Relaxed structures from a DFT study of a Ga vacancy near the interface of pseudomorphic Al0.5Ga0.5N on GaN(0001)

They can include metastable forms and reference structures, such as a clean host or a free molecule. Learned potentials proposed many of the starting structures, and made any amorphous part.

A periodic cell (Al40Ga119N160, charge +1, net moment 4 μB), relaxed in r2SCAN:
319
Lattice="12.7344 0 0 0 11.0283 0 0 0 25.6158" pbc="T T T"
N 0.001 1.839 0.733
N 3.181 1.836 0.689
N 6.368 1.839 0.733
N 9.548 1.837 0.686
N 1.589 4.594 0.687
N 4.776 4.595 0.734
N 7.957 4.594 0.687
N 11.143 4.596 0.732
N 3.184 7.353 0.728
N 6.365 7.351 0.689
N 9.552 7.353 0.733
N 12.732 7.351 0.687
N 1.592 10.11 0.735
N 4.773 10.108 0.689
N 7.96 10.11 0.734
N 11.14 10.108 0.688
Ga 4.769 0.917 1.349
Ga 11.136 0.916 1.347
Ga 3.177 3.672 1.348
Ga 9.544 3.672 1.347
Ga 1.586 6.43 1.346
Ga 7.954 6.429 1.348
Ga 6.362 9.187 1.349
Ga 12.727 9.187 1.348
Ga 1.596 0.923 1.361
Ga 7.964 0.922 1.36
Ga 0.003 3.679 1.359
Ga 6.373 3.679 1.36
Ga 4.78 6.436 1.359
Ga 11.147 6.435 1.359
Ga 3.188 9.193 1.359
Ga 9.555 9.193 1.36
N 1.592 0.92 3.31
N 4.772 0.918 3.303
N 7.96 0.92 3.309
N 11.139 0.918 3.302
N 0.001 3.677 3.309
N 3.18 3.675 3.302
N 6.368 3.677 3.31
N 9.548 3.675 3.301
N 1.589 6.432 3.301
N 4.776 6.434 3.309
N 7.956 6.432 3.302
N 11.143 6.434 3.309
N 3.184 9.191 3.309
N 6.364 9.189 3.303
N 9.551 9.191 3.31
N 12.731 9.188 3.302
Ga 3.183 1.838 3.943
Ga 6.365 1.837 3.94
Ga 9.55 1.838 3.942
Ga 12.732 1.837 3.939
Ga 1.591 4.596 3.943
Ga 4.773 4.595 3.939
Ga 7.959 4.595 3.943
Ga 11.14 4.594 3.939
Ga 0 7.352 3.943
Ga 3.181 7.351 3.94
Ga 6.367 7.352 3.943
Ga 9.549 7.351 3.94
Ga 1.59 10.108 3.939
Ga 4.775 10.109 3.943
Ga 7.957 10.109 3.94
Ga 11.142 10.11 3.943
N 3.183 1.838 5.897
N 6.365 1.837 5.895
N 9.55 1.838 5.896
N 12.733 1.838 5.895
N 1.591 4.595 5.896
N 4.774 4.595 5.895
N 7.958 4.595 5.897
N 11.141 4.594 5.894
N -0.001 7.352 5.896
N 3.182 7.351 5.895
N 6.366 7.352 5.897
N 9.549 7.351 5.895
N 1.59 10.108 5.895
N 4.774 10.109 5.897
N 7.957 10.108 5.895
N 11.142 10.109 5.896
Ga 1.59 0.918 6.529
Ga 4.775 0.918 6.529
Ga 7.957 0.918 6.528
Ga 11.142 0.919 6.529
Ga 3.183 3.676 6.529
Ga 6.365 3.675 6.529
Ga 9.55 3.676 6.529
Ga 12.733 3.675 6.529
Ga 1.591 6.433 6.529
Ga 4.774 6.432 6.529
Ga 7.958 6.433 6.529
Ga 11.141 6.432 6.529
Ga -0.001 9.19 6.529
Ga 3.182 9.189 6.529
Ga 6.366 9.19 6.529
Ga 9.549 9.189 6.528
N 1.589 0.918 8.486
N 4.774 0.918 8.484
N 7.957 0.918 8.486
N 11.141 0.919 8.484
N 3.182 3.676 8.485
N 6.365 3.675 8.486
N 9.549 3.675 8.483
N 12.732 3.675 8.486
N 1.59 6.433 8.485
N 4.773 6.432 8.488
N 7.957 6.433 8.484
N 11.14 6.432 8.486
N 3.181 9.189 8.488
N 6.365 9.19 8.485
N 9.549 9.189 8.485
N 12.733 9.19 8.485
Ga 3.183 1.838 9.113
Ga 6.365 1.837 9.117
Ga 9.55 1.838 9.115
Ga 12.731 1.837 9.117
Ga 1.591 4.595 9.115
Ga 4.773 4.594 9.118
Ga 7.959 4.595 9.114
Ga 11.139 4.594 9.117
Ga -0.001 7.352 9.115
Ga 3.181 7.351 9.118
Ga 6.367 7.352 9.115
Ga 9.548 7.351 9.117
Ga 1.589 10.108 9.118
Ga 4.774 10.109 9.115
Ga 7.957 10.108 9.116
Ga 11.141 10.11 9.114
N 3.184 1.838 11.069
N 6.364 1.836 11.076
N 9.551 1.839 11.072
N 12.729 1.836 11.076
N 1.591 4.596 11.073
N 4.772 4.593 11.079
N 7.96 4.595 11.07
N 11.138 4.593 11.076
N 3.179 7.35 11.08
N 0 7.352 11.073
N 6.367 7.352 11.073
N 9.547 7.351 11.076
N 1.588 10.107 11.079
N 4.775 10.11 11.073
N 7.956 10.108 11.076
N 11.142 10.11 11.07
Ga 1.591 0.921 11.697
Ga 4.772 0.919 11.708
Ga 7.959 0.919 11.7
Ga 11.138 0.917 11.71
Ga 3.179 3.672 11.707
Ga 6.369 3.675 11.698
Ga 9.547 3.674 11.711
Ga 12.732 3.675 11.699
Ga 1.587 6.431 11.709
Ga 4.775 6.433 11.7
Ga 7.957 6.43 11.708
Ga 11.14 6.432 11.698
Ga 3.183 9.19 11.7
Ga 6.366 9.189 11.706
Ga 9.55 9.191 11.7
Ga 12.728 9.189 11.707
N 1.621 0.939 13.654
N 4.743 0.902 13.677
N 7.99 0.937 13.657
N 11.109 0.901 13.68
N 0.028 3.693 13.655
N 3.15 3.654 13.676
N 6.4 3.693 13.654
N 9.518 3.658 13.681
N 1.56 6.415 13.686
N 7.928 6.414 13.677
N 11.171 6.45 13.655
N 4.804 6.451 13.663
N 3.213 9.207 13.663
N 6.338 9.173 13.674
N 9.58 9.208 13.656
N 12.698 9.172 13.675
Al 1.59 4.588 14.25
Al 6.373 7.355 14.246
Al 12.727 7.354 14.249
Al 4.781 10.112 14.246
Al 3.182 1.835 14.255
Ga 6.369 1.838 14.267
Al 9.55 1.839 14.257
Ga 12.732 1.838 14.267
Ga 4.775 4.586 14.256
Al 7.959 4.595 14.257
Ga 11.141 4.595 14.268
Ga 3.182 7.351 14.259
Ga 9.55 7.353 14.266
Ga 1.583 10.113 14.256
Ga 7.96 10.111 14.268
Al 11.139 10.11 14.256
N 1.559 4.567 16.146
N 6.339 7.339 16.142
N 12.695 7.337 16.146
N 4.75 10.092 16.142
N 3.15 1.813 16.157
N 9.517 1.821 16.156
N 0.027 1.853 16.23
N 6.397 1.855 16.23
N 4.801 4.602 16.218
N 7.924 4.578 16.157
N 11.171 4.613 16.232
N 9.579 7.371 16.23
N 1.611 10.127 16.217
N 7.988 10.127 16.232
N 11.107 10.091 16.156
N 3.211 7.368 16.26
Al 4.787 6.428 16.744
Al 3.186 9.203 16.744
Al 1.592 0.919 16.788
Ga 4.771 0.914 16.792
Al 7.964 0.923 16.791
Ga 11.131 0.915 16.795
Al 0.001 3.675 16.788
Ga 3.174 3.666 16.79
Al 6.37 3.678 16.788
Ga 9.541 3.672 16.797
Ga 1.578 6.424 16.765
Ga 7.952 6.431 16.791
Al 11.143 6.436 16.788
Ga 6.361 9.187 16.791
Al 9.553 9.193 16.791
Ga 12.721 9.186 16.79
N 5.024 6.327 18.619
N 3.218 9.46 18.619
N 1.618 0.941 18.69
N 7.996 0.941 18.69
N 0.021 3.679 18.689
N 6.405 3.692 18.689
N 1.324 6.276 18.683
N 11.159 6.451 18.688
N 9.584 9.212 18.69
N 4.754 0.911 18.759
N 11.103 0.899 18.759
N 3.15 3.643 18.76
N 9.515 3.658 18.761
N 7.938 6.416 18.758
N 6.342 9.175 18.762
N 12.691 9.176 18.76
Al 3.18 1.82 19.333
Ga 6.388 1.844 19.336
Al 9.545 1.839 19.332
Ga 12.725 1.831 19.337
Al 7.956 4.595 19.332
Ga 11.142 4.597 19.334
Ga 9.555 7.364 19.337
Ga 7.978 10.123 19.335
Al 11.126 10.114 19.333
Al 1.581 4.523 19.352
Ga 4.772 4.553 19.354
Al 6.412 7.379 19.356
Al 12.671 7.378 19.352
Ga 1.554 10.123 19.355
Al 4.824 10.136 19.356
N 3.147 1.814 21.225
N 9.514 1.818 21.224
N 1.556 4.562 21.23
N 7.922 4.576 21.224
N 6.338 7.337 21.232
N 12.689 7.338 21.23
N 4.747 10.092 21.233
N 11.105 10.088 21.225
N 0.026 1.855 21.296
N 6.401 1.855 21.296
N 4.807 4.601 21.3
N 11.173 4.614 21.294
N 9.581 7.372 21.296
N 1.613 10.133 21.301
N 7.99 10.127 21.296
N 3.211 7.368 21.522
Al 1.59 0.93 21.875
Ga 4.77 0.925 21.877
Al 7.966 0.921 21.873
Ga 11.128 0.913 21.873
Ga 3.174 3.663 21.883
Al 6.38 3.672 21.875
Ga 9.541 3.669 21.87
Al 12.728 3.672 21.875
Ga 1.546 6.406 21.866
Al 4.822 6.409 21.881
Ga 7.96 6.423 21.877
Al 11.137 6.433 21.876
Al 3.186 9.243 21.882
Ga 6.364 9.188 21.885
Al 9.554 9.194 21.874
Ga 12.716 9.19 21.884
N 1.626 0.941 23.765
N 4.741 0.9 23.828
N 7.995 0.94 23.764
N 11.106 0.899 23.827
N 0.033 3.696 23.764
N 3.148 3.654 23.831
N 6.404 3.696 23.764
N 9.515 3.656 23.825
N 1.551 6.409 23.828
N 4.818 6.449 23.771
N 7.925 6.413 23.828
N 11.176 6.454 23.764
N 3.218 9.219 23.771
N 6.334 9.171 23.833
N 9.586 9.211 23.764
N 12.697 9.171 23.832
Ga 0.001 1.84 24.402
Al 3.179 1.833 24.412
Ga 6.375 1.84 24.403
Al 9.547 1.837 24.407
Al 1.586 4.587 24.41
Ga 4.781 4.589 24.407
Al 7.957 4.593 24.409
Ga 11.145 4.597 24.401
Ga 3.188 7.354 24.397
Al 6.37 7.353 24.414
Ga 9.556 7.356 24.403
Al 12.725 7.352 24.411
Ga 1.589 10.117 24.407
Al 4.778 10.111 24.414
Ga 7.967 10.114 24.404
Al 11.136 10.109 24.411

A periodic cell (Al40Ga119N160, charge +2, net moment 1 μB), relaxed in r2SCAN:
319
Lattice="12.7344 0 0 0 11.0283 0 0 0 25.6158" pbc="T T T"
N 0.017 1.825 0.728
N 3.193 1.822 0.681
N 6.379 1.822 0.732
N 9.563 1.825 0.687
N 1.604 4.588 0.669
N 4.79 4.583 0.729
N 7.971 4.58 0.692
N 11.159 4.585 0.732
N 0.02 7.334 0.663
N 3.198 7.337 0.705
N 6.378 7.336 0.678
N 9.57 7.341 0.732
N 1.615 10.09 0.697
N 4.776 10.087 0.655
N 7.974 10.097 0.731
N 11.157 10.095 0.681
Ga 4.779 0.895 1.339
Ga 11.15 0.903 1.349
Ga 3.189 3.659 1.343
Ga 1.602 6.418 1.344
Ga 7.967 6.418 1.349
Ga 0.014 9.173 1.334
Ga 6.369 9.175 1.337
Ga 1.611 0.901 1.35
Ga 7.977 0.909 1.362
Ga 0.021 3.667 1.356
Ga 6.385 3.663 1.362
Ga 9.559 3.66 1.354
Ga 4.793 6.424 1.356
Ga 11.166 6.426 1.358
Ga 3.201 9.176 1.351
Ga 9.57 9.183 1.362
N 1.6 0.907 3.3
N 4.779 0.906 3.294
N 7.968 0.913 3.309
N 11.148 0.91 3.3
N 0.011 3.67 3.305
N 3.187 3.667 3.296
N 6.374 3.669 3.309
N 9.557 3.668 3.304
N 1.598 6.425 3.295
N 4.782 6.427 3.303
N 7.964 6.426 3.301
N 11.155 6.428 3.306
N 0.008 9.18 3.289
N 3.192 9.181 3.299
N 6.37 9.182 3.292
N 9.56 9.184 3.309
Ga 0.007 1.829 3.936
Ga 3.19 1.829 3.937
Ga 6.371 1.828 3.937
Ga 9.558 1.831 3.944
Ga 1.6 4.589 3.942
Ga 4.779 4.587 3.938
Ga 7.966 4.589 3.943
Ga 11.15 4.588 3.94
Ga 0.009 7.346 3.941
Ga 3.189 7.344 3.939
Ga 6.373 7.347 3.939
Ga 9.558 7.344 3.939
Ga 1.598 10.099 3.936
Ga 4.781 10.101 3.939
Ga 7.963 10.101 3.936
Ga 11.152 10.101 3.939
N 0.001 1.837 5.893
N 3.184 1.837 5.893
N 6.366 1.835 5.894
N 9.551 1.836 5.898
N 1.593 4.595 5.897
N 4.774 4.593 5.895
N 7.959 4.593 5.897
N 11.144 4.593 5.897
N 0.002 7.35 5.897
N 3.183 7.349 5.895
N 6.367 7.35 5.895
N 9.552 7.349 5.895
N 1.592 10.105 5.893
N 4.775 10.106 5.894
N 7.958 10.106 5.893
N 11.145 10.106 5.895
Ga 1.592 0.917 6.524
Ga 4.775 0.917 6.526
Ga 7.957 0.916 6.527
Ga 11.143 0.918 6.525
Ga 0.001 3.675 6.529
Ga 3.184 3.675 6.528
Ga 6.366 3.674 6.527
Ga 9.55 3.675 6.528
Ga 1.592 6.432 6.531
Ga 4.775 6.431 6.529
Ga 7.958 6.431 6.527
Ga 11.142 6.432 6.53
Ga 0 9.188 6.529
Ga 3.183 9.188 6.528
Ga 6.367 9.188 6.526
Ga 9.549 9.188 6.526
N 1.586 0.923 8.485
N 4.77 0.923 8.485
N 7.952 0.922 8.488
N 11.136 0.923 8.484
N 3.177 3.681 8.489
N 6.361 3.68 8.488
N 9.543 3.681 8.488
N 12.73 3.681 8.493
N 1.585 6.437 8.494
N 4.767 6.437 8.492
N 7.952 6.436 8.486
N 11.136 6.438 8.494
N 3.178 9.192 8.492
N 6.361 9.193 8.484
N 9.542 9.193 8.487
N 12.728 9.192 8.489
Ga 3.179 1.842 9.111
Ga 6.36 1.843 9.116
Ga 9.544 1.843 9.112
Ga 12.726 1.84 9.112
Ga 1.587 4.6 9.119
Ga 4.769 4.598 9.116
Ga 7.952 4.601 9.117
Ga 11.133 4.598 9.114
Ga 3.176 7.355 9.12
Ga 6.362 7.358 9.113
Ga 9.539 7.356 9.116
Ga 12.728 7.356 9.118
Ga 1.584 10.114 9.111
Ga 4.773 10.114 9.112
Ga 7.949 10.113 9.116
Ga 11.133 10.115 9.11
N 3.176 1.849 11.074
N 6.354 1.85 11.082
N 9.539 1.849 11.074
N 12.719 1.845 11.077
N 1.584 4.607 11.095
N 4.763 4.603 11.082
N 7.946 4.609 11.082
N 11.125 4.602 11.081
N 3.167 7.359 11.096
N 6.356 7.362 11.075
N 9.529 7.36 11.083
N 12.724 7.36 11.092
N 1.577 10.12 11.076
N 4.771 10.12 11.073
N 7.941 10.116 11.082
N 11.127 10.121 11.072
Ga 1.582 0.933 11.694
Ga 4.766 0.928 11.707
Ga 7.946 0.928 11.699
Ga 11.125 0.929 11.704
Ga 3.18 3.68 11.708
Ga 6.356 3.687 11.707
Ga 9.531 3.684 11.708
Ga 12.716 3.682 11.691
Ga 1.577 6.443 11.713
Ga 4.771 6.441 11.696
Ga 7.937 6.444 11.719
Ga 11.118 6.441 11.692
Ga 3.175 9.211 11.687
Ga 6.353 9.194 11.716
Ga 9.535 9.201 11.698
Ga 12.716 9.209 11.697
N 3.201 9.239 13.648
N 4.734 0.916 13.678
N 11.092 0.92 13.68
N 1.609 0.957 13.654
N 7.972 0.951 13.659
N 0.009 3.705 13.658
N 3.151 3.668 13.693
N 6.375 3.716 13.674
N 9.499 3.675 13.685
N 7.896 6.433 13.703
N 4.794 6.463 13.664
N 11.138 6.463 13.659
N 6.319 9.174 13.695
N 9.56 9.222 13.661
N 12.678 9.199 13.674
N 1.543 6.434 13.752
Al 1.579 4.569 14.216
Ga 3.213 7.406 14.227
Al 12.673 7.392 14.207
Al 11.113 10.133 14.247
Al 3.177 1.841 14.253
Ga 12.717 1.846 14.262
Ga 6.353 1.855 14.27
Al 9.53 1.855 14.252
Ga 4.765 4.621 14.292
Al 7.94 4.611 14.264
Ga 11.119 4.606 14.262
Al 6.338 7.363 14.294
Ga 9.515 7.372 14.269
Ga 1.575 10.133 14.259
Al 4.768 10.13 14.257
Ga 7.937 10.125 14.269
N 4.733 10.106 16.143
N 3.14 1.828 16.155
N 9.499 1.842 16.153
N 0.014 1.882 16.231
N 6.382 1.883 16.234
N 1.552 4.58 16.163
N 7.908 4.597 16.166
N 11.157 4.632 16.235
N 6.258 7.331 16.224
N 3.185 7.414 16.241
N 9.542 7.384 16.242
N 12.655 7.365 16.153
N 7.964 10.142 16.235
N 11.081 10.112 16.151
N 1.589 10.15 16.212
N 4.777 4.661 16.288
Ga 1.57 6.465 16.336
Al 1.58 0.939 16.792
Ga 4.767 0.918 16.798
Al 7.946 0.94 16.789
Ga 11.113 0.942 16.778
Ga 3.184 3.661 16.788
Al 6.358 3.699 16.801
Ga 9.521 3.688 16.796
Al 12.712 3.695 16.783
Ga 7.906 6.442 16.806
Al 11.101 6.446 16.777
Ga 6.333 9.208 16.808
Al 9.527 9.214 16.788
Ga 12.705 9.239 16.769
Al 3.166 9.253 16.85
Al 4.684 6.474 16.886
N 11.091 0.942 18.745
N 1.598 0.982 18.687
N 7.998 0.959 18.686
N 0.04 3.744 18.686
N 6.403 3.723 18.697
N 11.139 6.467 18.679
N 9.573 9.226 18.69
N 12.666 9.234 18.732
N 3.218 9.397 18.655
N 4.788 0.929 18.755
N 3.187 3.611 18.752
N 9.516 3.688 18.763
N 7.852 6.429 18.773
N 6.332 9.184 18.767
N 4.614 6.499 18.937
Al 3.206 1.766 19.321
Ga 12.721 1.821 19.335
Ga 6.389 1.852 19.338
Al 9.532 1.863 19.333
Al 7.947 4.608 19.347
Ga 9.464 7.383 19.334
Ga 1.634 10.116 19.303
Al 4.756 10.12 19.303
Ga 7.95 10.138 19.335
Al 11.095 10.174 19.322
Al 1.634 4.267 19.436
Ga 4.791 4.533 19.388
Ga 11.136 4.611 19.35
Al 6.322 7.408 19.399
Al 12.381 7.58 19.426
N 3.322 6.785 19.598
N 3.348 7.191 21.01
N 3.163 1.794 21.212
N 9.529 1.814 21.222
N 1.573 4.533 21.23
N 7.942 4.568 21.233
N -0.001 7.314 21.191
N 4.782 10.081 21.201
N 11.123 10.081 21.209
N 0.042 1.846 21.288
N 6.423 1.838 21.296
N 4.843 4.55 21.318
N 11.19 4.604 21.295
N 6.38 7.326 21.261
N 9.613 7.364 21.283
N 1.636 10.104 21.267
N 8.013 10.121 21.291
Al 3.23 9.174 21.727
Ga 1.626 6.391 21.802
Al 1.614 0.899 21.861
Ga 4.792 0.894 21.866
Al 7.984 0.908 21.876
Ga 11.138 0.909 21.877
Ga 3.222 3.62 21.907
Al 6.415 3.639 21.893
Ga 9.551 3.657 21.882
Al 12.728 3.651 21.895
Al 4.885 6.361 21.87
Ga 7.989 6.413 21.892
Al 11.153 6.408 21.887
Ga 0.016 9.211 21.878
Ga 6.385 9.19 21.881
Al 9.57 9.189 21.873
N 3.242 9.149 23.649
N 1.646 0.915 23.747
N 1.59 6.4 23.749
N 4.831 6.431 23.74
N 4.754 0.877 23.815
N 8.014 0.925 23.763
N 11.125 0.884 23.822
N 3.167 3.633 23.832
N 9.537 3.643 23.828
N 0.052 3.68 23.765
N 6.427 3.676 23.775
N 7.951 6.397 23.833
N 11.202 6.44 23.757
N 6.356 9.156 23.823
N 9.606 9.197 23.758
N 12.716 9.152 23.808
Ga 0.025 1.816 24.404
Al 3.196 1.807 24.41
Ga 6.388 1.816 24.407
Al 9.563 1.822 24.414
Al 1.607 4.578 24.397
Ga 4.804 4.574 24.409
Al 7.977 4.577 24.421
Ga 11.163 4.582 24.412
Al 0.023 7.334 24.39
Ga 3.213 7.334 24.381
Al 6.387 7.338 24.405
Ga 9.577 7.347 24.41
Ga 1.633 10.079 24.363
Al 4.781 10.076 24.373
Ga 7.983 10.101 24.406
Al 11.154 10.094 24.409

A periodic cell (Al40Ga119N160, charge +1, net moment 2 μB), relaxed in r2SCAN:
319
Lattice="12.7344 0 0 0 11.0283 0 0 0 25.6158" pbc="T T T"
N 0 1.836 0.733
N 3.181 1.833 0.686
N 6.366 1.838 0.733
N 9.547 1.836 0.687
N 1.587 4.59 0.683
N 4.774 4.594 0.729
N 7.953 4.593 0.683
N 11.141 4.594 0.73
N 12.728 7.348 0.683
N 3.183 7.351 0.714
N 6.362 7.35 0.683
N 9.548 7.351 0.731
N 1.592 10.107 0.732
N 4.772 10.106 0.684
N 7.959 10.11 0.732
N 11.139 10.106 0.689
Ga 11.134 0.914 1.35
Ga 3.174 3.671 1.347
Ga 9.542 3.672 1.347
Ga 1.585 6.428 1.341
Ga 7.95 6.428 1.347
Ga 6.361 9.186 1.347
Ga 12.726 9.183 1.348
Ga 1.595 0.919 1.361
Ga 4.768 0.913 1.35
Ga 7.963 0.922 1.361
Ga 0.001 3.677 1.359
Ga 6.37 3.678 1.36
Ga 4.776 6.436 1.355
Ga 11.144 6.433 1.359
Ga 3.188 9.187 1.355
Ga 9.554 9.191 1.36
N 1.592 0.918 3.308
N 4.771 0.916 3.301
N 7.958 0.919 3.309
N 11.138 0.917 3.302
N -0.001 3.675 3.308
N 3.179 3.673 3.3
N 6.366 3.676 3.308
N 9.546 3.674 3.3
N 1.588 6.43 3.296
N 4.774 6.433 3.304
N 7.954 6.43 3.3
N 11.142 6.432 3.308
N 3.184 9.188 3.305
N 6.363 9.188 3.3
N 9.55 9.19 3.308
N 12.731 9.187 3.3
Ga 3.182 1.837 3.943
Ga 6.364 1.836 3.94
Ga 9.549 1.838 3.944
Ga 12.731 1.836 3.94
Ga 1.59 4.594 3.941
Ga 4.772 4.594 3.938
Ga 7.957 4.594 3.943
Ga 11.139 4.593 3.939
Ga -0.001 7.35 3.941
Ga 3.18 7.349 3.938
Ga 9.547 7.35 3.939
Ga 6.365 7.351 3.941
Ga 1.59 10.106 3.938
Ga 4.774 10.107 3.942
Ga 7.956 10.108 3.94
Ga 11.141 10.108 3.943
N 3.182 1.837 5.895
N 6.365 1.837 5.894
N 9.549 1.837 5.897
N 12.732 1.836 5.894
N 1.59 4.593 5.894
N 4.773 4.594 5.892
N 7.957 4.594 5.895
N 11.14 4.593 5.893
N 3.181 7.35 5.893
N 6.365 7.351 5.895
N 9.548 7.351 5.893
N 12.733 7.35 5.894
N 1.59 10.108 5.893
N 4.774 10.108 5.896
N 7.957 10.108 5.894
N 11.141 10.108 5.895
Ga 1.59 0.918 6.529
Ga 4.774 0.919 6.53
Ga 7.957 0.918 6.53
Ga 11.141 0.918 6.53
Ga 3.182 3.674 6.528
Ga 6.364 3.675 6.529
Ga 9.548 3.675 6.53
Ga 12.731 3.674 6.528
Ga 1.589 6.431 6.528
Ga 4.772 6.431 6.527
Ga 7.957 6.431 6.528
Ga 11.139 6.431 6.527
Ga 3.181 9.188 6.528
Ga 6.366 9.189 6.527
Ga 9.549 9.189 6.528
Ga 12.733 9.189 6.526
N 1.591 0.918 8.486
N 4.774 0.92 8.486
N 7.957 0.92 8.488
N 11.141 0.918 8.486
N 3.182 3.673 8.482
N 6.365 3.675 8.486
N 9.548 3.676 8.485
N 12.73 3.672 8.485
N 1.588 6.43 8.483
N 4.773 6.431 8.485
N 7.957 6.431 8.483
N 11.139 6.431 8.483
N 3.182 9.189 8.485
N 6.367 9.19 8.482
N 9.55 9.189 8.486
N 12.733 9.191 8.48
Ga 3.182 1.838 9.119
Ga 6.364 1.839 9.12
Ga 9.551 1.839 9.117
Ga 12.732 1.835 9.12
Ga 1.59 4.59 9.111
Ga 4.772 4.592 9.116
Ga 7.957 4.594 9.117
Ga 11.139 4.593 9.117
Ga 3.18 7.35 9.114
Ga 6.367 7.352 9.111
Ga 9.547 7.35 9.116
Ga 12.73 7.353 9.109
Ga 1.588 10.108 9.115
Ga 4.776 10.11 9.111
Ga 7.958 10.109 9.116
Ga 11.143 10.108 9.116
N -0.001 1.832 11.082
N 3.183 1.839 11.08
N 6.364 1.841 11.082
N 9.554 1.841 11.074
N 1.592 4.585 11.066
N 4.77 4.591 11.076
N 7.956 4.595 11.077
N 11.138 4.592 11.077
N 3.177 7.348 11.074
N 6.369 7.354 11.067
N 9.545 7.35 11.075
N 12.727 7.356 11.063
N 1.588 10.108 11.075
N 4.78 10.113 11.067
N 7.96 10.112 11.076
N 11.148 10.109 11.074
Ga 1.592 0.915 11.709
Ga 4.774 0.919 11.711
Ga 7.96 0.924 11.7
Ga 11.14 0.916 11.712
Ga 3.181 3.676 11.717
Ga 6.363 3.68 11.71
Ga 9.546 3.677 11.713
Ga 12.732 3.672 11.701
Ga 1.575 6.423 11.688
Ga 4.778 6.432 11.688
Ga 7.955 6.432 11.709
Ga 11.139 6.433 11.699
Ga 0.001 9.187 11.713
Ga 3.185 9.194 11.687
Ga 6.369 9.191 11.701
Ga 9.554 9.19 11.698
N 1.532 6.396 13.643
N 4.808 6.455 13.643
N 3.223 9.209 13.641
N 1.628 0.926 13.675
N 4.747 0.903 13.683
N 7.991 0.949 13.657
N 11.112 0.9 13.682
N 0.025 3.684 13.657
N 3.157 3.661 13.696
N 6.386 3.704 13.678
N 9.514 3.663 13.684
N 7.924 6.417 13.679
N 11.165 6.449 13.653
N 6.348 9.18 13.668
N 9.59 9.209 13.654
N 12.716 9.171 13.689
Ga 3.149 7.333 14.193
Al 6.367 7.364 14.241
Al 4.787 10.107 14.24
Ga 0.001 1.833 14.273
Al 3.188 1.837 14.261
Ga 6.367 1.843 14.271
Al 9.555 1.845 14.256
Al 1.581 4.592 14.257
Ga 4.769 4.619 14.286
Al 7.956 4.601 14.261
Ga 11.142 4.596 14.271
Al 12.728 7.343 14.255
Ga 9.549 7.353 14.268
Ga 1.612 10.094 14.28
Ga 7.972 10.119 14.257
Al 11.15 10.109 14.255
N 1.549 4.556 16.148
N 3.136 7.326 16.104
N 12.682 7.327 16.146
N 6.328 7.362 16.14
N 4.766 10.082 16.14
N 0.041 1.834 16.239
N 3.157 1.813 16.167
N 9.529 1.833 16.155
N 6.389 1.869 16.244
N 7.914 4.584 16.166
N 11.171 4.61 16.235
N 9.566 7.371 16.232
N 11.128 10.09 16.154
N 8.02 10.153 16.215
N 4.788 4.675 16.3
N 1.675 10.082 16.288
Al 4.704 6.551 16.732
Al 3.25 9.076 16.726
Al 1.607 0.894 16.778
Ga 4.769 0.896 16.783
Al 7.976 0.942 16.781
Ga 11.137 0.911 16.794
Al 0.002 3.668 16.795
Ga 3.156 3.678 16.78
Al 6.355 3.701 16.784
Ga 9.54 3.683 16.798
Ga 7.928 6.442 16.787
Al 11.136 6.435 16.797
Ga 0.001 9.161 16.775
Ga 6.408 9.216 16.794
Al 9.568 9.196 16.781
Ga 1.563 6.415 16.85
N 4.638 7.394 18.491
N 3.935 8.61 18.489
N 1.623 0.889 18.691
N 8.023 0.989 18.681
N 0.013 3.654 18.693
N 6.374 3.699 18.695
N 1.407 6.316 18.73
N 11.12 6.458 18.694
N 9.616 9.208 18.679
N 4.731 0.836 18.759
N 11.101 0.891 18.765
N 3.115 3.598 18.758
N 9.498 3.685 18.763
N 7.842 6.433 18.755
N 12.679 9.147 18.751
N 6.533 9.292 18.761
Al 3.168 1.762 19.34
Ga 6.389 1.792 19.329
Al 9.557 1.873 19.333
Ga 12.704 1.851 19.341
Al 1.553 4.604 19.328
Al 7.936 4.619 19.336
Ga 11.144 4.611 19.323
Al 12.727 7.301 19.326
Ga 9.525 7.36 19.327
Al 6.386 7.518 19.337
Al 4.928 10.047 19.337
Al 11.116 10.101 19.333
Ga 4.732 4.291 19.426
Ga 1.339 10.195 19.427
Ga 8.079 10.183 19.35
N 3.149 1.807 21.225
N 9.519 1.825 21.225
N 1.542 4.549 21.227
N 7.914 4.58 21.224
N 6.325 7.346 21.21
N 12.674 7.326 21.225
N 4.751 10.082 21.21
N 11.113 10.084 21.225
N 0.03 1.841 21.297
N 6.398 1.853 21.286
N 4.799 4.604 21.286
N 11.168 4.611 21.291
N 9.564 7.374 21.291
N 1.622 10.121 21.292
N 8.013 10.145 21.312
N 3.193 7.356 21.505
Ga 1.545 6.404 21.837
Al 1.594 0.936 21.891
Ga 4.771 0.908 21.872
Al 7.975 0.93 21.882
Ga 11.127 0.908 21.877
Ga 3.133 3.66 21.892
Al 6.393 3.669 21.883
Ga 9.541 3.676 21.869
Al 12.722 3.671 21.871
Al 4.8 6.432 21.856
Ga 7.944 6.433 21.868
Al 11.128 6.43 21.866
Ga 12.699 9.149 21.894
Al 3.2 9.209 21.861
Ga 6.379 9.196 21.883
Al 9.559 9.19 21.882
N 1.626 0.935 23.767
N 4.741 0.896 23.821
N 7.993 0.945 23.768
N 11.104 0.896 23.828
N 3.146 3.65 23.829
N 0.028 3.689 23.762
N 6.398 3.694 23.761
N 9.51 3.657 23.823
N 1.543 6.403 23.818
N 4.818 6.444 23.751
N 7.918 6.413 23.821
N 11.168 6.451 23.759
N 3.219 9.22 23.755
N 6.335 9.171 23.826
N 9.589 9.208 23.769
N 12.699 9.167 23.832
Al 3.181 1.829 24.414
Ga 6.371 1.838 24.407
Al 9.546 1.839 24.411
Ga 12.732 1.839 24.406
Al 1.578 4.589 24.407
Ga 4.777 4.594 24.405
Al 7.954 4.595 24.408
Ga 11.142 4.597 24.4
Ga 3.179 7.347 24.378
Al 6.364 7.35 24.408
Al 12.724 7.34 24.407
Ga 9.552 7.352 24.402
Ga 1.595 10.107 24.408
Al 4.775 10.106 24.41
Ga 7.969 10.115 24.404
Al 11.136 10.107 24.416
